Relaxed structures: amorphous SiO2/HfO2 with an oxide layer of 50% B and 50% C

Each slab has the added oxide between SiO2 below and HfO2 above. Learned potentials melted, quenched and relaxed it. DFT then relaxed only its middle, for up to 12 steps.

A slab (B4C4Hf24O110Si24), relaxed in r2SCAN:
166
Lattice="10.5 0 0 0 10.5 0 0 0 30" pbc="T T F"
O 0.076 7.246 5.401
O 2.615 6.814 5.577
O 7.717 6.801 5.93
O 3.907 4.44 5.981
O 1.752 9.341 6.042
O 5.443 2.107 6.067
O 6.523 4.466 6.118
O 3.986 0.092 6.227
O 5.176 6.732 6.219
Si 1.427 7.761 6.152
Si 9.23 7.217 6.33
Si 3.738 6.014 6.409
O 6.92 10.473 6.413
Si 5.208 3.607 6.544
O 9.103 8.836 6.515
Si 5.449 0.635 6.747
Si 6.545 5.991 6.686
Si 2.524 10.424 6.974
O 1.488 1.186 7.2
Si 8.323 10.082 7.183
O 9.348 0.839 7.385
O 10.342 3.313 7.414
O 9.539 5.99 7.374
O 1.266 7.563 7.769
Si 0.108 1.765 7.895
O 3.376 6.123 7.994
O 5.057 3.62 8.161
Si 10.142 4.735 8.194
O 6.45 5.825 8.336
O 5.37 0.556 8.366
O 2.964 9.984 8.493
O 7.96 9.428 8.61
O 1.083 5.178 8.805
Si 2.001 6.512 8.765
Si 5.653 4.68 9.224
Si 4.172 0.146 9.372
O 0.176 1.86 9.492
O 9.248 4.461 9.569
Si 8.34 9.844 10.085
O 3.681 1.442 10.193
O 6.446 3.619 10.169
O 4.559 5.356 10.217
O 2.251 7.166 10.211
O 9.936 10.085 10.445
O 7.6 0.726 10.55
O 4.795 9.641 10.524
O 9.476 6.838 10.731
Si 0.042 1.047 10.881
O 7.723 8.654 10.924
Si 9.134 5.25 10.979
O 2.817 3.603 11.247
O 1.495 1.133 11.549
Si 2.864 1.997 11.47
Si 3.9 4.761 11.589
Si 6.615 3.798 11.767
O 7.737 4.955 11.787
Si 2.414 7.291 11.822
O 9.516 1.673 11.985
Si 7.969 1.161 12.078
Si 4.785 9.237 12.116
O 10.143 5.26 12.309
Si 10.02 6.931 12.321
O 3.374 8.483 12.313
O 5.2 4.244 12.446
O 3.108 5.929 12.363
O 7.051 2.417 12.51
O 0.972 7.604 12.491
Si 7.612 8.713 12.517
O 6.034 8.312 12.686
O 3.523 1.875 12.926
O 7.838 10.293 12.979
O 8.822 7.774 13.078
O 4.896 10.494 13.115
B 4.397 1.138 13.666
O 10.203 6.285 14.836
O 4.771 1.575 14.89
O 0.701 4.292 15.109
C 10.215 5.192 15.342
O 8.201 1.225 15.412
O 7.569 7.873 15.402
O 4.163 8.412 15.411
C 3.425 7.587 15.736
O 1.394 10.401 15.685
C 6.887 7.043 15.807
B 7.366 0.395 15.878
O 2.831 3.676 15.975
O 2.67 6.755 16.051
B 1.603 4.173 16.173
O 9.304 4.78 16.221
O 6.167 6.204 16.193
C 0.438 9.952 16.166
Hf 4.68 2.929 16.331
O 6.543 3.513 16.337
O 6.54 10.175 16.502
O 9.965 9.492 16.612
Hf 8.493 2.834 16.744
O 1.204 4.716 17.383
O 10.234 2.332 17.665
O 4.66 1.781 17.955
O 7.605 1.568 18.129
O 4.496 4.34 18.077
O 8.043 6.618 18.193
O 4.431 6.838 18.211
O 8.101 4.143 18.364
Hf 5.947 0.232 18.47
Hf 6.289 5.323 18.528
Hf 9.863 5.446 18.5
Hf 2.78 5.562 18.523
O 1.004 6.891 18.501
O 4.066 9.9 18.747
O 1.486 10.215 18.815
Hf 0.742 2.256 19.422
O 6.371 9.002 19.403
O 2.518 3.69 19.522
B 2.77 10.278 19.456
Hf 4.346 2.803 19.725
O 9.518 9.113 19.678
Hf 8.011 2.635 19.808
O 10.114 3.904 19.762
Hf 8.045 7.866 19.784
Hf 4.46 8.054 19.786
Hf 0.853 8.435 19.797
O 6.169 3.819 19.901
O 2.859 1.149 20.103
O 6.156 1.276 20.202
O 9.634 1.385 20.247
O 2.924 6.479 20.248
O 6.199 6.527 20.174
O 9.612 6.497 20.232
O 2.741 9.122 20.401
O 0.96 2.443 21.872
O 4.45 2.443 21.871
O 7.957 2.438 21.869
O 0.963 7.691 21.853
O 4.446 7.691 21.854
O 7.956 7.685 21.851
O 7.958 10.411 22.048
O 0.958 5.161 22.064
O 4.458 5.162 22.065
O 7.958 5.156 22.055
O 0.961 10.415 22.054
O 4.456 10.415 22.054
Hf 6.208 1.029 22.347
Hf 9.71 1.028 22.347
Hf 2.708 6.278 22.343
Hf 6.209 6.273 22.338
Hf 9.708 6.272 22.338
Hf 2.708 1.034 22.352
Hf 0.96 8.938 23.439
Hf 4.456 8.94 23.44
Hf 7.958 8.937 23.434
Hf 0.958 3.691 23.459
Hf 4.458 3.692 23.458
Hf 7.958 3.689 23.455
O 2.707 2.396 23.834
O 6.208 2.393 23.824
O 9.708 2.391 23.827
O 2.707 7.646 23.818
O 6.206 7.644 23.805
O 9.709 7.641 23.806
O 2.708 4.841 23.877
O 6.211 4.838 23.877
O 9.704 4.837 23.876
O 2.708 10.088 23.871
O 6.21 10.084 23.866
O 9.707 10.082 23.864

A slab (B4C4Hf24O110Si24), relaxed in r2SCAN:
166
Lattice="10.5 0 0 0 10.5 0 0 0 29" pbc="T T F"
O 3.533 9.895 5.003
O 1.272 0.677 5.092
O 3.287 2.171 5.059
O 9.991 2.781 5.446
O 3.229 7.18 5.353
Si 2.821 0.724 5.606
O 2.45 4.68 5.57
O 5.011 3.895 5.747
O 9.232 0.253 5.795
Si 0.002 1.269 5.853
O 7.404 2.807 5.902
Si 3.462 3.5 5.966
Si 3.416 8.642 6.034
Si 2.376 6.126 6.264
Si 8.826 3.444 6.374
O 0.836 6.633 6.426
O 8.62 5.064 6.473
Si 6.089 3.212 6.75
O 1.993 8.897 6.83
O 7.237 9.408 6.921
O 4.726 8.61 6.967
Si 8.752 9.887 7.095
O 3.221 0.674 7.212
O 6.768 6.92 7.166
O 9.786 8.64 7.267
O 0.48 1.343 7.413
Si 0.744 7.982 7.356
O 5.498 1.942 7.572
O 3.233 3.182 7.565
Si 7.53 5.58 7.589
Si 6.188 8.374 7.584
O 6.457 4.384 7.801
O 3.021 6.167 7.779
O 9.069 2.975 7.916
Si 3.953 1.817 8.114
O 8.807 0.345 8.414
Si 9.789 1.639 8.473
O 1.006 7.361 8.865
O 8.155 5.976 9.06
Si 2.008 6.081 9.106
O 5.993 8.777 9.121
O 1.204 4.673 9.438
O 4.079 1.435 9.661
O 0.046 2.136 9.819
O 5.688 6.026 9.949
Si 7.256 6.233 10.396
O 2.97 6.349 10.357
Si 0.697 3.491 10.48
O 9.837 9.499 10.584
Si 5.97 8.78 10.729
Si 4.457 6.391 10.951
O 7.27 7.768 11.047
Si 4.781 1.204 11.125
C 0.303 9.564 11.221
O 5.77 10.375 11.152
O 1.955 3.023 11.392
O 10.041 4.101 11.432
O 7.625 5.057 11.448
O 4.721 7.948 11.383
O 5.419 2.656 11.607
O 1.275 9.642 11.857
O 3.526 0.989 12.129
O 4.53 5.253 12.08
Si 8.628 4.022 12.203
O 10.364 7.031 12.181
O 8.013 2.537 12.504
Si 2.628 2.246 12.655
Si 5.005 3.839 12.692
C 0.554 6.326 12.797
O 9.891 1.376 13.061
O 3.668 3.247 13.431
O 1.258 5.603 13.378
B 8.654 1.781 13.506
O 1.594 1.725 13.745
O 8.792 4.561 13.733
B 0.451 0.986 13.834
O 6.128 4.248 13.774
Si 7.426 4.71 14.626
O 0.343 10.445 14.669
O 8.202 1.534 14.769
O 3.694 6.129 14.772
O 7.521 6.298 15.028
O 10.088 7.382 15.237
C 2.942 5.503 15.357
O 5.537 1.906 15.511
C 4.439 1.555 15.675
O 3.354 1.176 15.793
O 4.575 8.764 15.798
Si 8.704 6.949 15.935
O 7.43 3.935 16.016
O 2.169 4.858 15.975
Hf 10.38 9.206 16.074
O 8.124 8.454 16.267
O 2.12 8.878 16.348
B 3.48 9.179 16.471
Hf 7.798 1.623 16.775
Hf 6.239 8.569 16.972
O 9.359 0.095 17.319
O 8.894 6.147 17.371
O 6.52 10.494 17.355
O 9.116 2.957 17.636
O 6.083 6.406 17.55
O 3.87 3.24 17.777
O 3.714 9.72 17.76
O 0.079 8.23 17.852
O 6.626 2.837 18.047
Hf 7.375 4.739 17.963
O 3.103 6.533 18.062
Hf 2.451 4.503 18.241
Hf 2.124 8.397 18.496
O 1.346 0.025 18.922
O 1.419 2.451 18.852
O 0.619 4.963 18.959
O 5.921 8.397 18.991
B 2.012 1.226 19.115
Hf 9.988 3.135 19.336
Hf 4.853 6.552 19.261
Hf 9.951 6.71 19.321
Hf 9.845 9.933 19.284
Hf 5.075 2.988 19.357
Hf 4.942 10.133 19.408
O 5.994 4.842 19.518
O 3.273 1.201 19.707
O 8.692 4.804 19.72
O 5.88 1.224 19.844
O 9.14 1.258 19.826
O 8.707 8.292 19.802
O 3.49 4.74 19.874
O 3.597 8.317 19.903
O 0.885 8.009 20.002
O 4.66 3.01 21.482
O 9.912 3.004 21.498
O 4.661 6.511 21.478
O 9.912 6.506 21.499
O 4.659 10.012 21.481
O 9.911 10.002 21.496
O 2.135 3.01 21.68
O 7.386 3.012 21.687
O 2.132 6.509 21.675
O 7.388 6.514 21.687
O 2.132 10.006 21.677
O 7.384 10.016 21.688
Hf 3.252 1.259 21.963
Hf 8.503 1.262 21.982
Hf 3.251 4.761 21.962
Hf 8.503 4.762 21.983
Hf 3.25 8.259 21.96
Hf 8.502 8.265 21.981
Hf 0.672 3.006 23.077
Hf 5.913 3.013 23.07
Hf 0.67 6.507 23.077
Hf 5.913 6.514 23.067
Hf 0.67 10.005 23.076
Hf 5.911 10.014 23.07
O 4.621 1.266 23.438
O 4.62 4.766 23.437
O 4.62 8.264 23.434
O 1.822 1.256 23.495
O 7.063 1.265 23.505
O 9.88 1.256 23.451
O 1.818 4.76 23.495
O 7.06 4.764 23.5
O 9.875 4.755 23.456
O 1.819 8.254 23.495
O 7.06 8.265 23.501
O 9.875 8.262 23.454

A slab (B4C4Hf24O110Si24), relaxed in r2SCAN:
166
Lattice="10.5 0 0 0 10.5 0 0 0 29" pbc="T T F"
O 6.418 1.572 5.05
O 6.151 4.342 5.076
O 4.098 6.416 5.051
O 1.29 6.825 5.096
O 8.534 3.008 5.223
O 9.166 7.465 5.196
O 7.341 9.453 5.357
O 0.769 2.7 5.622
Si 6.956 3.012 5.62
O 6.619 6.899 5.627
O 4.811 10.078 5.615
O 10.021 4.987 5.685
Si 5.498 5.743 5.684
Si 6.309 0.128 5.809
Si 10.364 6.546 5.826
Si 2.75 7.057 5.79
Si 7.791 7.989 5.91
Si 9.867 3.431 6.031
O 2.774 8.665 6.021
O 2.642 0.963 6.08
Si 3.431 10.082 6.444
Si 2.055 2.389 6.578
O 3.116 3.634 6.599
O 5.06 5.32 7.19
O 2.64 6.227 7.184
O 6.863 2.955 7.253
O 6.517 0.387 7.394
O 10.346 6.828 7.437
Si 3.524 4.917 7.543
O 8.091 8.083 7.518
O 9.66 3.035 7.605
O 1.585 2.335 8.136
O 3.594 10.123 8.05
Si 6.589 1.735 8.28
Si 9.029 7.041 8.357
O 8.13 5.674 8.531
Si 0.192 2.771 8.833
O 5.209 2.081 9.049
O 3.362 4.674 9.118
O 7.675 1.384 9.437
Si 3.358 9.861 9.607
O 0.172 4.141 9.719
O 9.494 7.524 9.832
O 10.384 1.558 9.857
O 5.852 4.696 9.897
Si 7.264 5.446 9.889
O 4.191 8.515 10.007
O 1.8 9.565 9.989
O 6.831 6.959 10.294
Si 4.314 4.758 10.424
O 3.757 0.632 10.556
Si 4.776 1.895 10.61
O 7.11 9.598 10.805
Si 7.417 0.691 10.895
O 8.252 4.562 10.86
Si 9.87 4.38 11.122
O 4.136 3.296 11.165
O 3.94 6.137 11.253
Si 9.706 7.33 11.443
Si 6.921 8.111 11.419
O 6.097 1.46 11.477
Si 10.245 1.458 11.473
Si 4.066 7.78 11.463
Si 1.468 9.42 11.579
O 10.274 5.829 11.747
O 8.755 0.873 11.79
O 0.26 8.424 11.927
O 0.897 0.42 12.043
O 10.223 3.03 11.998
O 8.289 7.667 12.217
O 5.501 8.041 12.229
O 2.811 8.608 12.178
O 6.205 4.829 13.165
C 7.298 4.695 13.53
O 8.394 4.57 13.884
O 1.234 6.818 14.884
O 3.44 0.42 14.956
O 9.858 8.302 15.057
O 4.248 8.023 15.179
B 0.659 7.941 15.315
C 5.097 7.073 15.356
O 6.36 7.198 15.39
O 3.928 2.76 15.469
O 4.538 5.879 15.554
B 3.376 1.558 15.704
Hf 8.332 7.843 16.155
O 9.399 1.051 16.25
O 6.779 4.206 16.295
O 1.469 8.663 16.261
Hf 2.57 6.553 16.371
Hf 3.257 9.717 16.548
O 8.567 5.848 16.678
O 7.316 9.487 16.653
Hf 4.827 3.953 16.755
C 8.49 1.362 16.88
O 2.792 1.256 16.978
B 7.744 4.775 17.029
O 3.039 4.888 17.393
O 5.078 10 17.385
O 7.566 1.74 17.502
B 6.272 9.348 17.509
O 3.655 7.774 17.587
O 0.121 3.812 17.694
O 0.972 6.492 17.719
O 9.414 8.119 17.85
O 4.861 2.287 18.157
O 8.003 4.394 18.349
O 5.248 5.06 18.448
Hf 9.774 5.729 18.585
O 6.354 8.527 18.61
O 2.623 9.846 18.739
C 0.391 3.224 18.789
O 1.012 2.113 18.887
Hf 1.05 8.334 18.87
Hf 3.082 1.659 19.024
Hf 3.458 5.423 19.418
Hf 4.285 8.63 19.377
Hf 6.335 1.511 19.462
O 8.061 6.697 19.527
Hf 8.51 8.804 19.619
O 7.657 0.092 19.66
O 3.053 3.508 19.724
O 10.35 9.703 19.742
O 10.456 3.889 19.846
Hf 6.72 5.276 19.754
O 2.614 7.288 19.765
O 4.855 0.174 19.972
O 10.477 6.996 20.027
O 5.132 6.762 20.101
O 6.28 3.349 20.219
O 3.752 1.671 21.658
O 9.002 1.671 21.661
O 3.752 5.173 21.658
O 9.002 5.171 21.66
O 3.753 8.671 21.658
O 9.003 8.669 21.66
O 1.03 1.668 21.86
O 6.281 1.67 21.856
O 1.03 5.167 21.859
O 6.281 5.169 21.855
O 1.031 8.668 21.858
O 6.281 8.67 21.855
Hf 5.169 3.42 22.141
Hf 10.418 3.417 22.146
Hf 5.168 6.92 22.141
Hf 10.418 6.917 22.146
Hf 5.17 10.421 22.142
Hf 10.42 10.416 22.145
Hf 2.506 1.667 23.245
Hf 7.755 1.668 23.246
Hf 2.506 5.167 23.245
Hf 7.755 5.169 23.246
Hf 2.507 8.666 23.244
Hf 7.754 8.669 23.245
O 3.801 3.419 23.614
O 9.051 3.42 23.619
O 3.802 6.92 23.617
O 9.051 6.92 23.62
O 3.803 10.419 23.615
O 9.052 10.418 23.618
O 1.36 3.417 23.673
O 6.61 3.421 23.669
O 1.362 6.917 23.67
O 6.61 6.92 23.667
O 1.361 10.416 23.671
O 6.61 10.42 23.668

A slab (B4C4Hf24O110Si24), relaxed in r2SCAN:
166
Lattice="10.5 0 0 0 10.5 0 0 0 29" pbc="T T F"
O 8.712 0.802 5.03
O 0.924 1.578 5.144
O 3.571 0.845 5.197
O 3.072 6.178 5.186
O 9.361 3.34 5.272
O 2.744 3.464 5.285
O 6.132 10.405 5.428
O 8.337 8.736 5.471
Si 9.87 1.815 5.609
O 0.664 5.128 5.593
Si 2.43 1.911 5.714
O 8.807 6.131 5.681
O 4.128 8.732 5.655
Si 2.249 4.91 5.834
Si 7.721 10.218 5.773
Si 9.651 4.77 6.015
Si 4.583 10.281 5.955
Si 3.612 7.319 6.242
Si 8.448 7.494 6.511
O 4.711 6.505 7.12
O 9.931 1.533 7.213
O 7.008 7.413 7.205
O 2.51 1.845 7.341
O 2.352 7.602 7.251
O 7.852 10.403 7.386
O 2.392 4.998 7.459
O 4.439 0.126 7.558
O 9.295 4.494 7.588
O 9.434 7.773 7.789
O 7.606 2.42 7.882
O 6.715 4.896 7.97
Si 6.062 6.389 7.98
Si 8.604 1.15 8.067
Si 7.96 3.932 8.34
Si 2.115 6.365 8.29
Si 3.667 1.329 8.359
O 4.771 2.489 8.735
O 0.651 6.257 8.905
Si 9.809 7.084 9.213
O 3.122 6.729 9.479
O 5.907 6.953 9.491
O 8.969 0.725 9.566
O 3.099 0.62 9.697
O 8.602 6.183 9.768
O 8.333 3.694 9.903
O 2.841 3.94 10.031
Si 4.37 3.36 10.125
O 5.313 4.633 10.349
O 10.223 8.152 10.385
O 0.787 0.308 10.738
O 0.332 4.118 10.718
Si 5.55 6.156 10.85
Si 9.732 0.654 10.983
Si 2.909 7.2 11.007
Si 2.339 10.434 10.954
Si 9.364 3.632 11.148
O 2.572 8.806 11.068
Si 1.824 4.406 11.226
O 4.447 2.505 11.519
O 1.933 6.009 11.613
O 4.361 6.923 11.646
O 9.489 2.097 11.678
Si 9.862 8.459 11.941
O 9.187 9.944 11.933
O 6.654 6.118 11.981
O 2.802 0.693 12.324
O 8.793 4.586 12.294
O 2.186 3.398 12.452
O 8.909 7.31 12.498
Si 3.307 2.215 12.671
Si 8.052 5.957 12.674
C 6.645 1.197 12.769
O 0.647 8.436 12.944
O 6.907 2.215 13.178
B 1.351 8.463 14.097
O 3.748 2.312 14.23
O 7.811 5.895 14.289
O 2.092 7.495 14.63
O 9.881 4.98 14.774
O 1.285 9.764 14.754
B 8.99 6.01 14.96
O 1.28 3.579 15.053
O 4.458 9.252 15.079
C 5.242 10.082 15.311
B 0.565 4.676 15.368
O 6.027 0.407 15.519
O 3.544 5.162 15.64
O 9.246 7.103 15.727
O 8.087 2.631 15.839
Hf 3.136 3.32 15.876
C 7.198 3.356 15.916
O 6.291 4.097 15.982
C 1.513 9.943 16.014
O 0.988 5.497 16.402
Hf 2.715 6.751 16.418
O 1.508 0.612 16.478
O 1.706 8.91 16.776
B 8.569 7.508 16.863
O 7.353 8.04 16.932
O 1.747 3.167 17.43
O 4.564 6.805 17.526
O 4.261 3.461 17.769
O 9.369 7.23 18.015
O 4.708 9.867 17.95
O 9.926 3.159 18.202
O 10.14 10.233 18.23
Hf 0.709 1.529 18.321
Hf 5.558 5.016 18.296
O 1.727 6.715 18.306
Hf 0.703 4.858 18.444
Hf 5.814 8.284 18.355
O 7.252 4.042 18.579
Hf 0.758 8.457 18.656
O 6.671 6.491 19.165
O 2.417 1.397 19.258
O 7.639 1.393 19.477
O 7.529 8.829 19.525
O 2.114 9.283 19.629
Hf 3.557 3.098 19.699
Hf 8.553 3.121 19.673
Hf 3.824 10.28 19.682
O 1.902 4.235 19.772
Hf 8.452 6.964 19.821
Hf 8.762 10.36 19.775
O 9.701 5.178 19.947
O 4.829 4.7 20.079
O 10.166 1.512 20.186
O 4.937 8.631 20.212
O 4.77 1.53 20.26
O 9.993 8.436 20.254
O 3.599 3.253 21.852
O 8.854 3.271 21.852
O 3.605 6.742 21.858
O 8.857 6.77 21.85
O 3.598 10.265 21.861
O 8.851 10.259 21.86
O 6.128 3.262 22.04
O 6.13 6.758 22.041
O 0.876 3.264 22.054
O 0.884 6.765 22.05
O 0.877 10.261 22.066
O 6.123 10.263 22.055
Hf 5.007 1.513 22.342
Hf 10.264 1.514 22.344
Hf 5.008 5.008 22.336
Hf 10.264 5.016 22.337
Hf 5.016 8.507 22.339
Hf 10.264 8.511 22.349
Hf 2.348 3.26 23.441
Hf 7.592 3.266 23.432
Hf 2.347 6.756 23.443
Hf 7.598 6.761 23.432
Hf 2.349 10.26 23.45
Hf 7.595 10.263 23.44
O 3.638 1.513 23.818
O 8.884 1.52 23.806
O 3.637 4.999 23.812
O 8.884 5.02 23.803
O 3.639 8.503 23.806
O 8.887 8.512 23.816
O 1.197 1.514 23.874
O 6.445 1.519 23.865
O 1.194 5.014 23.87
O 6.443 5.012 23.861
O 1.199 8.506 23.88
O 6.448 8.509 23.864

A slab (B4C4Hf24O110Si24), relaxed in r2SCAN:
166
Lattice="10.5 0 0 0 10.5 0 0 0 30" pbc="T T F"
O 4.519 5.859 5.468
O 6.736 7.377 5.607
O 4.384 8.617 5.57
O 4.951 3.143 5.803
O 8.844 5.83 5.946
O 5.227 0.574 6.005
Si 5.155 7.275 5.991
O 8.979 3.137 6.145
O 2.621 10.382 6.257
O 0.638 4.596 6.402
Si 4.517 4.554 6.46
Si 8.043 7.101 6.542
Si 4.161 9.939 6.477
O 9.036 8.365 6.604
O 8.569 0.456 6.651
O 1.422 2.11 6.712
Si 9.541 4.578 6.661
Si 5.426 1.963 6.82
Si 8.461 1.982 7.167
O 3.075 4.313 7.153
Si 1.598 0.597 7.293
Si 1.624 3.633 7.267
O 6.899 2.22 7.386
Si 9.264 9.726 7.441
O 0.322 10.137 7.486
O 5.689 4.797 7.566
O 5.017 7.252 7.618
O 7.51 6.721 8.04
O 4.37 9.854 8.116
O 4.508 1.939 8.174
O 9.303 4.631 8.295
Si 6.006 6.187 8.339
O 9.339 2.092 8.548
O 2.257 0.732 8.771
O 1.1 3.578 8.82
O 8.564 9.489 8.908
Si 3.866 0.668 8.957
Si 10.008 3.449 9.18
O 5.512 6.144 9.883
O 7.005 3.71 10.129
C 6.902 2.573 10.353
O 4.144 0.551 10.507
Si 8.806 9.417 10.498
O 6.807 1.44 10.585
O 9.927 3.582 10.78
O 9.48 0.326 11.009
O 7.345 9.015 11.074
O 9.804 8.287 11.188
Si 5.041 6.328 11.421
O 1.613 0.771 11.456
O 4.089 7.645 11.723
Si 3.198 0.858 11.78
O 4.275 4.972 11.944
Si 0.143 0.603 12.12
Si 0.162 3.57 12.24
O 1.73 4.006 12.156
O 6.43 6.708 12.23
O 3.679 2.321 12.255
Si 6.992 8.242 12.464
Si 3.282 3.85 12.657
O 10.419 2.056 12.836
Si 9.875 8.367 12.838
O 3.461 10.144 12.796
Si 4.235 8.746 12.941
O 6.978 3.396 13.12
O 5.803 9.083 13.145
O 0.071 9.824 13.145
O 9.934 4.621 13.225
O 8.331 8.285 13.365
O 0.118 7.151 13.572
C 6.631 4.145 13.919
O 3.472 3.93 14.25
Si 10.373 5.731 14.344
O 3.678 8.111 14.308
O 6.261 4.918 14.707
O 1.228 5.352 15.084
O 9.184 5.754 15.448
O 9.553 0.686 15.561
O 5.892 7.494 15.821
Si 4.314 7.878 15.763
O 6.216 0.2 15.939
C 10.351 1.442 15.892
C 6.634 1.277 15.993
O 7.063 2.359 16.014
Hf 2.827 4.701 15.971
O 0.681 2.211 16.205
O 3.751 6.398 16.228
B 8.969 5.166 16.691
Hf 5.854 5.762 16.833
O 3.84 8.892 16.889
O 4.63 4.165 17.066
O 7.68 5.263 17.158
O 9.901 4.554 17.443
O 0.286 8.457 17.435
O 8.596 9.414 17.738
O 2.151 4.168 17.789
B 9.504 8.428 17.866
B 1.391 8.476 18.209
O 5.127 1.715 18.477
O 9.496 1.922 18.498
O 2.103 7.313 18.545
Hf 0.435 3.283 18.628
O 5.654 6.95 18.569
O 9.013 7.337 18.61
O 1.989 9.613 18.662
O 2.122 1.97 18.8
Hf 3.866 3.207 18.802
O 5.603 9.635 18.807
Hf 3.852 8.72 18.887
Hf 7.276 8.7 19.072
O 5.842 4.072 19.49
O 0.397 4.933 19.945
O 3.639 4.971 20.027
Hf 5.483 0.811 20.131
B 7.022 3.68 20.064
Hf 1.915 0.649 20.25
Hf 9.213 0.983 20.18
Hf 2.009 6.162 20.212
Hf 9.269 6.176 20.241
O 7.505 10.294 20.249
O 7.838 4.742 20.313
Hf 5.468 5.944 20.293
O 0.152 10.214 20.315
O 3.748 10.181 20.356
O 7.241 2.414 20.572
O 3.905 7.417 20.606
O 0.351 2.304 20.698
O 3.963 2.261 20.729
O 0.369 7.361 20.734
O 7.324 7.372 20.658
O 2.118 1.079 22.344
O 5.61 1.077 22.345
O 9.105 1.077 22.346
O 2.114 6.335 22.319
O 5.608 6.33 22.323
O 9.106 6.332 22.32
O 2.115 3.606 22.529
O 5.61 3.603 22.54
O 9.111 3.603 22.535
O 2.117 8.862 22.517
O 5.619 8.86 22.52
O 9.114 8.861 22.518
Hf 0.363 2.491 22.827
Hf 3.862 2.488 22.831
Hf 7.359 2.489 22.833
Hf 0.365 7.745 22.798
Hf 3.866 7.743 22.799
Hf 7.365 7.742 22.802
Hf 2.114 5.084 23.908
Hf 5.61 5.084 23.915
Hf 9.112 5.083 23.91
Hf 2.118 10.321 23.922
Hf 5.617 10.321 23.924
Hf 9.115 10.321 23.923
O 0.364 1.117 24.297
O 3.864 1.115 24.306
O 7.359 1.117 24.307
O 0.364 3.936 24.344
O 7.362 3.936 24.35
O 0.361 6.375 24.269
O 3.86 6.375 24.277
O 7.359 6.376 24.278
O 0.366 9.173 24.336
O 3.868 9.171 24.336
O 7.369 9.172 24.341
O 3.859 3.933 24.352

A slab (B4C4Hf24O110Si24), relaxed in r2SCAN:
166
Lattice="10.5 0 0 0 10.5 0 0 0 30" pbc="T T F"
O 7.79 6.24 5.498
O 4.939 6.402 5.55
O 10.41 6.859 5.488
O 6.233 4.165 5.723
O 9.533 4.225 5.828
O 2.525 7.428 5.873
O 0.733 9.463 5.859
O 2.498 0.951 6.038
O 10.414 1.648 6.144
O 7.831 2.153 6.12
Si 6.339 5.727 6.053
Si 9.263 5.832 6.08
Si 0.988 7.881 6.208
O 5.089 1.95 6.282
Si 1.001 0.464 6.486
Si 6.422 2.822 6.59
Si 9.294 2.764 6.554
Si 3.802 6.824 6.665
Si 3.625 1.691 6.949
O 2.949 3.075 7.436
O 4.55 7.909 7.63
O 3.467 5.588 7.698
O 6.349 5.993 7.66
O 9.305 6.053 7.705
O 0.857 7.606 7.811
O 1.061 4.887 8.047
O 0.977 0.293 8.092
O 7.126 8.416 8.135
O 3.947 0.714 8.183
O 9.174 3.035 8.177
O 6.599 3.22 8.177
Si 2.572 4.368 8.31
Si 0.24 6.236 8.441
Si 5.906 7.375 8.365
O 9.079 9.995 8.823
O 6.504 0.295 8.928
Si 7.905 3.385 9.155
Si 7.565 9.588 9.154
Si 4.971 0.54 9.38
Si 0.057 10.363 9.366
O 2.932 4.178 9.858
O 8.046 4.83 9.933
O 0.266 6.332 10.027
O 5.679 7.176 9.954
O 0.807 9.143 10.146
O 4.521 9.726 10.191
O 4.787 1.833 10.326
O 10.32 1.016 10.491
O 7.766 2.368 10.451
O 7.474 8.999 10.665
O 1.792 2.305 11.227
Si 6.476 7.832 11.21
Si 2.52 3.735 11.352
Si 8.089 5.26 11.517
Si 0.466 6.06 11.607
Si 1.315 8.893 11.672
Si 0.694 1.296 11.834
O 2.89 8.58 11.834
Si 4.215 9.47 11.757
Si 4.592 1.891 11.935
O 1.657 4.99 11.932
O 7.32 6.633 11.86
Si 7.46 2.501 12.055
O 9.589 5.399 12.097
O 3.811 3.292 12.25
O 0.643 7.535 12.27
O 5.459 8.54 12.272
O 3.996 0.443 12.433
O 7.435 4.083 12.399
O 1.072 10.32 12.407
O 6.055 1.925 12.566
O 8.448 1.674 13.011
O 0.191 2.087 13.142
O 8.327 9.159 13.664
B 9.533 1.835 13.828
C 7.421 9.683 14.158
O 6.506 10.197 14.649
O 7.123 6.208 14.992
C 7.923 5.38 15.092
O 9.463 1.744 15.156
O 8.73 4.537 15.171
O 0.55 9.237 15.247
O 4.005 4.031 15.446
C 10.41 8.324 15.571
O 9.748 7.415 15.869
C 4.358 4.833 16.185
Hf 9.228 2.659 16.902
O 4.755 5.652 16.922
B 6.521 0.297 17.014
O 7.791 0.323 17.142
O 7.314 3.202 17.113
O 0.184 3.902 17.076
O 1.921 6.572 17.126
O 5.271 0.298 17.201
B 2.385 7.582 17.897
O 2.125 8.901 17.858
B 6.708 3.135 18.31
Hf 1.127 5.096 18.285
O 10.271 10.371 18.531
O 9.307 2.139 18.829
O 3.046 4.351 18.791
O 3.021 1.479 18.935
O 6.215 4.213 18.973
O 10.25 6.299 18.977
O 6.213 6.911 18.988
O 3.162 7.085 19.028
O 6.546 1.954 19.075
Hf 1.569 10.34 19.205
Hf 8.417 0.125 19.257
Hf 4.845 0.433 19.313
Hf 4.688 5.61 19.334
O 6.439 9.75 19.629
O 0.925 3.784 20.026
O 8.664 8.746 19.985
O 3.604 9.598 20.012
Hf 2.771 2.934 20.309
Hf 6.79 7.873 20.499
O 1.085 8.883 20.499
Hf 10.055 7.362 20.552
Hf 9.85 2.661 20.731
O 4.54 4.087 20.785
O 1.246 1.357 20.929
Hf 6.302 3.101 20.926
O 8.189 3.636 20.929
Hf 2.863 7.937 20.884
O 8.492 0.992 21.043
O 4.854 1.483 21.035
O 1.387 6.479 21.132
O 8.238 6.561 21.123
O 4.739 6.824 21.068
O 3.008 4.678 22.68
O 6.506 4.677 22.68
O 10.006 4.677 22.682
O 3.005 9.927 22.682
O 6.507 9.927 22.684
O 10.006 9.927 22.684
O 3.008 1.952 22.877
O 6.509 1.952 22.876
O 10.006 1.951 22.881
O 3.01 7.203 22.874
O 6.506 7.202 22.877
O 10.007 7.2 22.88
Hf 1.257 0.838 23.168
Hf 4.757 0.839 23.166
Hf 8.257 0.838 23.17
Hf 1.258 6.089 23.165
Hf 4.758 6.088 23.165
Hf 8.256 6.089 23.165
Hf 3.008 3.425 24.264
Hf 6.508 3.423 24.264
Hf 10.007 3.423 24.265
Hf 3.009 8.672 24.264
Hf 6.507 8.673 24.266
Hf 10.008 8.673 24.266
O 1.258 4.715 24.635
O 4.757 4.716 24.637
O 8.253 4.715 24.636
O 1.257 9.963 24.639
O 4.753 9.966 24.636
O 8.257 9.966 24.641
O 1.258 2.276 24.691
O 4.758 2.276 24.69
O 8.256 2.276 24.695
O 1.26 7.523 24.69
O 4.758 7.525 24.693
O 8.256 7.526 24.69
